Relaxed structures from a DFT study of Mo(NH)F adsorbed on Mo/N-terminated β-Mo2N(001)

They can include metastable forms and reference structures, such as a clean host or a free molecule. Learned potentials proposed many of the starting structures, and made any amorphous part.

A slab (FHMo73N37), relaxed in rev-vdW-DF2 with the first 72 atoms held:
112
Lattice="12.0037 0 0 -3.0009 9.0027 0 0 0 27.5" pbc="T T F"
Mo 1.511 1.5 6
Mo 7.512 1.5 6
Mo -1.49 4.501 6
Mo 4.511 4.501 6
Mo 1.51 7.502 6
Mo 7.512 7.502 6
N 0.01 0 6.094
N 6.012 0 6.094
N 3.011 3.001 6.094
N 9.013 3.001 6.094
N 0.01 6.002 6.094
N 6.012 6.002 6.094
Mo 4.511 1.5 6.189
Mo 10.513 1.5 6.189
Mo 1.511 4.501 6.189
Mo 7.512 4.501 6.189
Mo -1.49 7.502 6.189
Mo 4.511 7.502 6.189
Mo 3.011 0 7.997
Mo 9.013 0 7.997
Mo 0.01 3.001 7.997
Mo 6.012 3.001 7.997
Mo 3.011 6.002 7.997
Mo 9.013 6.002 7.997
N 1.511 1.5 8.091
N 7.512 1.5 8.091
N -1.49 4.501 8.091
N 4.511 4.501 8.091
N 1.51 7.502 8.091
N 7.512 7.502 8.091
Mo 0.01 0 8.185
Mo 6.012 0 8.185
Mo 3.011 3.001 8.185
Mo 9.013 3.001 8.185
Mo 0.01 6.002 8.185
Mo 6.012 6.002 8.185
Mo 4.511 1.5 9.993
Mo 10.513 1.5 9.993
Mo 1.511 4.501 9.993
Mo 7.512 4.501 9.993
Mo -1.49 7.502 9.993
Mo 4.511 7.502 9.993
N 3.011 0 10.088
N 9.013 0 10.088
N 0.01 3.001 10.088
N 6.012 3.001 10.088
N 3.011 6.002 10.088
N 9.013 6.002 10.088
Mo 1.511 1.5 10.182
Mo 7.512 1.5 10.182
Mo -1.49 4.501 10.182
Mo 4.511 4.501 10.182
Mo 1.51 7.502 10.182
Mo 7.512 7.502 10.182
Mo 0.01 0 11.99
Mo 6.012 0 11.99
Mo 3.011 3.001 11.99
Mo 9.013 3.001 11.99
Mo 0.01 6.002 11.99
Mo 6.012 6.002 11.99
N 4.511 1.5 12.084
N 10.513 1.5 12.084
N 1.511 4.501 12.084
N 7.512 4.501 12.084
N -1.49 7.502 12.084
N 4.511 7.502 12.084
Mo 3.011 0 12.178
Mo 9.013 0 12.178
Mo 0.01 3.001 12.178
Mo 6.012 3.001 12.178
Mo 3.011 6.002 12.178
Mo 9.013 6.002 12.178
N 8.998 3.002 14.028
N 5.989 6.019 14.041
N 6.007 0.004 14.068
Mo 1.517 1.451 14.139
N 3.015 3.002 14.057
Mo 10.505 4.491 14.136
N 0.014 5.991 14.053
Mo 7.496 7.516 14.086
N -2.99 8.997 14.057
Mo 7.54 1.498 14.169
Mo 10.477 1.478 14.237
Mo 4.511 4.513 14.162
Mo 7.505 4.519 14.246
Mo 1.574 4.567 14.23
Mo 1.521 7.49 14.166
Mo 4.5 1.497 14.266
Mo -1.496 7.514 14.263
Mo 4.483 7.488 14.264
Mo 3.023 0.003 15.99
Mo 0.003 2.986 16.014
Mo 3.001 3.011 16.05
Mo 5.995 3.004 15.987
Mo 5.993 5.936 16.035
Mo 3.017 6.008 15.988
Mo 9.022 5.976 15.966
Mo 0.021 6.058 16.045
Mo 6.004 0.005 16.061
Mo 9.152 0.06 16.095
Mo 11.932 0.105 16.142
Mo 8.963 2.947 16.106
N 7.515 7.4 16.155
N 1.589 1.475 16.305
N 7.44 1.498 16.332
N -1.473 4.564 16.269
N 4.482 4.494 16.353
N 1.537 7.499 16.357
N 10.599 0.329 17.838
Mo 10.598 2.243 17.885
H 7.542 8.607 18.559
F 10.686 3.412 19.358

A slab (FHMo73N37), relaxed in rev-vdW-DF2 with the first 72 atoms held:
112
Lattice="12.0037 0 0 -3.0009 9.0027 0 0 0 27.5" pbc="T T F"
Mo 1.511 1.5 6
Mo 7.512 1.5 6
Mo -1.49 4.501 6
Mo 4.511 4.501 6
Mo 1.51 7.502 6
Mo 7.512 7.502 6
N 0.01 0 6.094
N 6.012 0 6.094
N 3.011 3.001 6.094
N 9.013 3.001 6.094
N 0.01 6.002 6.094
N 6.012 6.002 6.094
Mo 4.511 1.5 6.189
Mo 10.513 1.5 6.189
Mo 1.511 4.501 6.189
Mo 7.512 4.501 6.189
Mo -1.49 7.502 6.189
Mo 4.511 7.502 6.189
Mo 3.011 0 7.997
Mo 9.013 0 7.997
Mo 0.01 3.001 7.997
Mo 6.012 3.001 7.997
Mo 3.011 6.002 7.997
Mo 9.013 6.002 7.997
N 1.511 1.5 8.091
N 7.512 1.5 8.091
N -1.49 4.501 8.091
N 4.511 4.501 8.091
N 1.51 7.502 8.091
N 7.512 7.502 8.091
Mo 0.01 0 8.185
Mo 6.012 0 8.185
Mo 3.011 3.001 8.185
Mo 9.013 3.001 8.185
Mo 0.01 6.002 8.185
Mo 6.012 6.002 8.185
Mo 4.511 1.5 9.993
Mo 10.513 1.5 9.993
Mo 1.511 4.501 9.993
Mo 7.512 4.501 9.993
Mo -1.49 7.502 9.993
Mo 4.511 7.502 9.993
N 3.011 0 10.088
N 9.013 0 10.088
N 0.01 3.001 10.088
N 6.012 3.001 10.088
N 3.011 6.002 10.088
N 9.013 6.002 10.088
Mo 1.511 1.5 10.182
Mo 7.512 1.5 10.182
Mo -1.49 4.501 10.182
Mo 4.511 4.501 10.182
Mo 1.51 7.502 10.182
Mo 7.512 7.502 10.182
Mo 0.01 0 11.99
Mo 6.012 0 11.99
Mo 3.011 3.001 11.99
Mo 9.013 3.001 11.99
Mo 0.01 6.002 11.99
Mo 6.012 6.002 11.99
N 4.511 1.5 12.084
N 10.513 1.5 12.084
N 1.511 4.501 12.084
N 7.512 4.501 12.084
N -1.49 7.502 12.084
N 4.511 7.502 12.084
Mo 3.011 0 12.178
Mo 9.013 0 12.178
Mo 0.01 3.001 12.178
Mo 6.012 3.001 12.178
Mo 3.011 6.002 12.178
Mo 9.013 6.002 12.178
N 0.009 0.002 14.023
N 3.027 2.99 14.048
N 0.016 5.995 14.04
Mo 1.505 1.48 14.117
N 9.004 3.011 14.055
N 6.011 6.002 14.052
Mo 7.521 7.519 14.116
N 3.012 8.998 14.058
Mo 4.561 1.534 14.242
Mo 7.501 1.509 14.164
Mo -1.494 4.528 14.16
Mo 4.523 4.494 14.16
Mo 7.47 4.461 14.242
Mo -1.494 7.506 14.245
Mo 1.495 7.499 14.154
Mo 10.511 1.514 14.253
Mo 1.518 4.478 14.251
Mo 4.517 7.502 14.265
Mo 9.001 0.003 15.975
Mo 0.015 2.998 15.971
Mo 3.025 3.016 16.043
Mo 6.016 2.998 15.989
Mo 9.019 2.975 16.047
Mo 3.026 5.992 15.975
Mo 5.998 5.981 16.05
Mo 6.042 0 16.054
Mo 0.002 6.003 16.099
Mo 9.118 6.114 16.106
Mo -0.094 8.887 16.105
N 1.531 1.543 16.241
N 7.455 7.502 16.232
Mo -2.948 8.965 16.158
N 10.51 4.45 16.293
N 1.573 7.487 16.278
N 7.506 1.512 16.355
N 4.525 4.484 16.351
Mo -1.498 7.503 17.937
N -2.791 8.816 18.214
F -0.099 6.101 18.278
H 11.736 0.314 18.968

A slab (FHMo73N37), relaxed in rev-vdW-DF2 with the first 72 atoms held:
112
Lattice="12.0037 0 0 -3.0009 9.0027 0 0 0 27.5" pbc="T T F"
Mo 1.511 1.5 6
Mo 7.512 1.5 6
Mo -1.49 4.501 6
Mo 4.511 4.501 6
Mo 1.51 7.502 6
Mo 7.512 7.502 6
N 0.01 0 6.094
N 6.012 0 6.094
N 3.011 3.001 6.094
N 9.013 3.001 6.094
N 0.01 6.002 6.094
N 6.012 6.002 6.094
Mo 4.511 1.5 6.189
Mo 10.513 1.5 6.189
Mo 1.511 4.501 6.189
Mo 7.512 4.501 6.189
Mo -1.49 7.502 6.189
Mo 4.511 7.502 6.189
Mo 3.011 0 7.997
Mo 9.013 0 7.997
Mo 0.01 3.001 7.997
Mo 6.012 3.001 7.997
Mo 3.011 6.002 7.997
Mo 9.013 6.002 7.997
N 1.511 1.5 8.091
N 7.512 1.5 8.091
N -1.49 4.501 8.091
N 4.511 4.501 8.091
N 1.51 7.502 8.091
N 7.512 7.502 8.091
Mo 0.01 0 8.185
Mo 6.012 0 8.185
Mo 3.011 3.001 8.185
Mo 9.013 3.001 8.185
Mo 0.01 6.002 8.185
Mo 6.012 6.002 8.185
Mo 4.511 1.5 9.993
Mo 10.513 1.5 9.993
Mo 1.511 4.501 9.993
Mo 7.512 4.501 9.993
Mo -1.49 7.502 9.993
Mo 4.511 7.502 9.993
N 3.011 0 10.088
N 9.013 0 10.088
N 0.01 3.001 10.088
N 6.012 3.001 10.088
N 3.011 6.002 10.088
N 9.013 6.002 10.088
Mo 1.511 1.5 10.182
Mo 7.512 1.5 10.182
Mo -1.49 4.501 10.182
Mo 4.511 4.501 10.182
Mo 1.51 7.502 10.182
Mo 7.512 7.502 10.182
Mo 0.01 0 11.99
Mo 6.012 0 11.99
Mo 3.011 3.001 11.99
Mo 9.013 3.001 11.99
Mo 0.01 6.002 11.99
Mo 6.012 6.002 11.99
N 4.511 1.5 12.084
N 10.513 1.5 12.084
N 1.511 4.501 12.084
N 7.512 4.501 12.084
N -1.49 7.502 12.084
N 4.511 7.502 12.084
Mo 3.011 0 12.178
Mo 9.013 0 12.178
Mo 0.01 3.001 12.178
Mo 6.012 3.001 12.178
Mo 3.011 6.002 12.178
Mo 9.013 6.002 12.178
N 8.999 3.021 14.048
N -0.003 0.009 14.051
N 3.023 2.979 14.052
Mo -1.461 4.5 14.134
N 0.024 5.99 14.052
N 6.01 6.006 14.051
Mo 7.505 7.533 14.131
N 3.008 8.998 14.055
Mo 1.494 1.485 14.161
Mo 7.498 1.512 14.151
Mo 10.514 1.52 14.249
Mo 4.523 4.493 14.153
Mo 7.46 4.461 14.249
Mo -1.485 7.507 14.238
Mo 1.504 7.479 14.164
Mo 4.553 1.53 14.257
Mo 1.51 4.478 14.252
Mo 4.512 7.506 14.258
Mo 3.026 0.004 16.034
Mo 6.057 0.009 16.049
Mo 9.013 0.007 15.979
Mo 0.013 2.993 15.984
Mo 3.012 3.045 16.041
Mo 6.015 3.008 15.982
Mo 9.012 2.965 16.037
Mo 3.01 6.003 15.982
Mo 5.977 5.995 16.045
Mo 9.01 6.007 16.08
Mo -0.093 6.089 16.115
Mo -2.893 8.909 16.114
N 1.521 1.545 16.29
N 7.505 1.518 16.345
N -1.472 4.441 16.262
N 4.517 4.495 16.346
N 1.571 7.492 16.288
N 7.446 7.534 16.255
Mo -1.497 7.493 17.866
N 9.2 6.199 18.132
F -0.097 8.887 18.209
H 8.685 5.682 18.848

A slab (FHMo73N37), relaxed in rev-vdW-DF2 with the first 72 atoms held:
112
Lattice="12.0037 0 0 -3.0009 9.0027 0 0 0 27.5" pbc="T T F"
Mo 1.511 1.5 6
Mo 7.512 1.5 6
Mo -1.49 4.501 6
Mo 4.511 4.501 6
Mo 1.51 7.502 6
Mo 7.512 7.502 6
N 0.01 0 6.094
N 6.012 0 6.094
N 3.011 3.001 6.094
N 9.013 3.001 6.094
N 0.01 6.002 6.094
N 6.012 6.002 6.094
Mo 4.511 1.5 6.189
Mo 10.513 1.5 6.189
Mo 1.511 4.501 6.189
Mo 7.512 4.501 6.189
Mo -1.49 7.502 6.189
Mo 4.511 7.502 6.189
Mo 3.011 0 7.997
Mo 9.013 0 7.997
Mo 0.01 3.001 7.997
Mo 6.012 3.001 7.997
Mo 3.011 6.002 7.997
Mo 9.013 6.002 7.997
N 1.511 1.5 8.091
N 7.512 1.5 8.091
N -1.49 4.501 8.091
N 4.511 4.501 8.091
N 1.51 7.502 8.091
N 7.512 7.502 8.091
Mo 0.01 0 8.185
Mo 6.012 0 8.185
Mo 3.011 3.001 8.185
Mo 9.013 3.001 8.185
Mo 0.01 6.002 8.185
Mo 6.012 6.002 8.185
Mo 4.511 1.5 9.993
Mo 10.513 1.5 9.993
Mo 1.511 4.501 9.993
Mo 7.512 4.501 9.993
Mo -1.49 7.502 9.993
Mo 4.511 7.502 9.993
N 3.011 0 10.088
N 9.013 0 10.088
N 0.01 3.001 10.088
N 6.012 3.001 10.088
N 3.011 6.002 10.088
N 9.013 6.002 10.088
Mo 1.511 1.5 10.182
Mo 7.512 1.5 10.182
Mo -1.49 4.501 10.182
Mo 4.511 4.501 10.182
Mo 1.51 7.502 10.182
Mo 7.512 7.502 10.182
Mo 0.01 0 11.99
Mo 6.012 0 11.99
Mo 3.011 3.001 11.99
Mo 9.013 3.001 11.99
Mo 0.01 6.002 11.99
Mo 6.012 6.002 11.99
N 4.511 1.5 12.084
N 10.513 1.5 12.084
N 1.511 4.501 12.084
N 7.512 4.501 12.084
N -1.49 7.502 12.084
N 4.511 7.502 12.084
Mo 3.011 0 12.178
Mo 9.013 0 12.178
Mo 0.01 3.001 12.178
Mo 6.012 3.001 12.178
Mo 3.011 6.002 12.178
Mo 9.013 6.002 12.178
Mo -1.488 4.48 13.875
N 0.007 0.009 14.05
Mo 1.578 1.441 14.103
N 3.024 2.993 14.053
N 8.999 3.007 14.066
N 0 5.987 14.091
N 6.011 6.014 14.068
N 3.002 8.988 14.072
Mo 7.525 1.493 14.158
Mo 4.515 4.502 14.17
Mo 1.497 7.47 14.2
Mo 7.492 7.531 14.172
Mo 4.503 1.496 14.268
Mo 10.469 1.487 14.262
Mo 1.532 4.543 14.258
Mo 7.477 4.469 14.259
Mo -1.473 7.541 14.256
Mo 4.51 7.503 14.282
N -1.49 4.508 15.862
Mo -0.011 0.044 16.039
Mo 3.013 0.02 16.002
Mo 9.01 0.016 16.009
Mo 0.031 3.02 16.013
Mo 2.969 3.04 16.044
Mo 6.014 3.014 15.992
Mo 3.013 6.001 16.008
Mo 9.096 6.056 16.033
Mo 6.007 0.02 16.063
Mo 8.937 2.979 16.117
Mo 6.05 5.997 16.058
Mo 0.009 6.092 16.14
N 1.534 1.489 16.303
N 4.517 4.506 16.338
N 7.495 7.547 16.343
N 7.477 1.496 16.378
N 1.556 7.537 16.39
N -1.524 6.121 17.672
Mo 10.616 4.114 17.91
H -1.582 6.78 18.457
F 10.772 3.36 19.614
